Relaxed surfaces of ZrHf2Ni2 (C2/m)

Miller indices refer to the conventional cell with roughly a = 12.7 Å, b = 3.2 Å, c = 9.0 Å, beta = 108.2°. A slab's termination, or an adsorbate's site, needn't be the most stable one. Unless it was free, the lattice is the bulk crystal's, which may come from another functional.

A (001) slab (8 Hf, 8 Ni and 4 Zr atoms), relaxed in r2SCAN:
20
Lattice="3.2623 0 0 -1.6311 6.3594 0 0 0 30.048" pbc="T T F"
Hf 1.631 5.663 7.66
Hf 1.631 2.184 7.957
Ni 0 3.955 8.665
Ni 1.631 0.036 9.453
Zr 0 1.741 10.804
Zr 1.631 4.633 10.786
Ni 0 6.351 12.024
Ni 1.631 2.411 12.84
Hf 0 4.219 13.616
Hf 0 0.717 14.046
Hf 1.631 2.747 16.002
Hf 0 5.605 16.432
Ni 0 1.053 17.208
Ni 0 3.472 18.024
Zr 1.631 1.724 19.244
Zr 1.631 5.191 19.262
Ni 0 3.428 20.595
Ni 0 5.868 21.383
Hf 0 1.28 22.091
Hf 1.631 4.16 22.388

A (10-1) slab (12 Hf, 12 Ni and 6 Zr atoms), relaxed in r2SCAN:
30
Lattice="3.2623 0 0 0 12.9922 0 0 0 27.3243" pbc="T T F"
Hf 0 10.413 7.807
Zr 0 1.26 8.401
Ni 1.631 12.146 8.501
Hf 0 4.876 9.047
Ni 1.631 3.096 9.411
Ni 1.631 9.815 9.639
Hf 0 7.878 10.113
Ni 1.631 0.799 10.425
Zr 0 11.758 10.701
Hf 0 2.695 11.495
Hf 1.631 5.458 11.652
Zr 1.631 9.443 12.533
Ni 0 7.353 12.668
Hf 1.631 0.266 13.094
Ni 0 11.344 13.568
Ni 0 5.024 13.757
Hf 1.631 3.109 14.23
Ni 0 9.014 14.657
Zr 1.631 6.925 14.792
Hf 1.631 10.91 15.672
Hf 0 0.68 15.829
Zr 0 4.61 16.623
Ni 1.631 2.576 16.899
Hf 0 8.49 17.211
Ni 1.631 6.553 17.685
Ni 1.631 0.279 17.914
Hf 0 11.491 18.277
Ni 1.631 4.221 18.823
Zr 0 2.115 18.924
Hf 0 5.955 19.518

A (20-3) slab (16 Hf, 16 Ni and 8 Zr atoms), relaxed in r2SCAN:
40
Lattice="3.2623 0 0 1.6311 18.2806 0 0 0 28.9938" pbc="T T F"
Hf 3.262 10.545 7.82
Ni 1.631 12.044 8.915
Zr 3.262 14.116 9.27
Ni 1.631 9.478 9.445
Hf 3.262 7.574 9.571
Hf 1.631 4.904 10.726
Ni 1.631 15.674 10.663
Hf 3.262 17.49 10.66
Zr 3.262 11.158 10.955
Ni 1.631 13.21 11.147
Ni 3.262 6.427 11.916
Zr 1.631 8.56 12.288
Hf 1.631 1.897 12.364
Ni 3.262 3.907 12.424
Hf 3.262 14.808 12.601
Hf 1.631 17.489 13.318
Hf 1.631 12.083 13.626
Ni 3.262 10.118 13.736
Zr 1.631 5.577 13.976
Ni 3.262 7.602 14.233
Ni 1.631 0.811 14.761
Zr 3.262 2.836 15.018
Ni 3.262 16.576 15.258
Hf 1.631 14.611 15.368
Hf 1.631 9.205 15.676
Hf 3.262 11.886 16.393
Ni 1.631 4.506 16.569
Hf 3.262 6.516 16.63
Zr 1.631 18.134 16.706
Ni 1.631 1.987 17.078
Ni 1.631 13.484 17.846
Zr 3.262 15.536 18.038
Hf 3.262 3.51 18.268
Hf 3.262 9.204 18.334
Ni 1.631 11.02 18.33
Hf 1.631 0.839 19.422
Ni 1.631 17.216 19.548
Zr 3.262 12.578 19.723
Ni 1.631 14.65 20.079
Hf 3.262 16.149 21.174

A (20-1) slab (12 Hf, 12 Ni and 6 Zr atoms), relaxed in r2SCAN:
30
Lattice="3.2623 0 0 1.6311 9.1813 0 0 0 32.423" pbc="T T F"
Hf 3.262 4.284 7.86
Zr 3.262 0.638 8.786
Ni 1.631 2.756 8.843
Ni 3.262 7.974 9.764
Hf 1.631 5.841 9.871
Ni 1.631 1.138 10.785
Hf 3.262 3.354 10.899
Ni 3.262 6.427 11.882
Zr 1.631 8.523 11.85
Hf 1.631 4.944 13.174
Hf 1.631 1.828 13.371
Zr 3.262 7.456 14.634
Ni 3.262 0.411 14.722
Hf 3.262 3.474 15.648
Ni 1.631 5.606 15.731
Ni 1.631 7.957 16.692
Hf 1.631 0.909 16.775
Ni 1.631 3.972 17.701
Zr 3.262 6.108 17.789
Hf 3.262 2.554 19.052
Hf 1.631 8.619 19.249
Ni 3.262 7.137 20.541
Zr 1.631 5.04 20.573
Hf 1.631 1.029 21.524
Ni 3.262 3.245 21.638
Hf 1.631 7.723 22.552
Ni 3.262 5.59 22.659
Ni 3.262 1.626 23.58
Zr 1.631 3.744 23.637
Hf 1.631 0.099 24.563
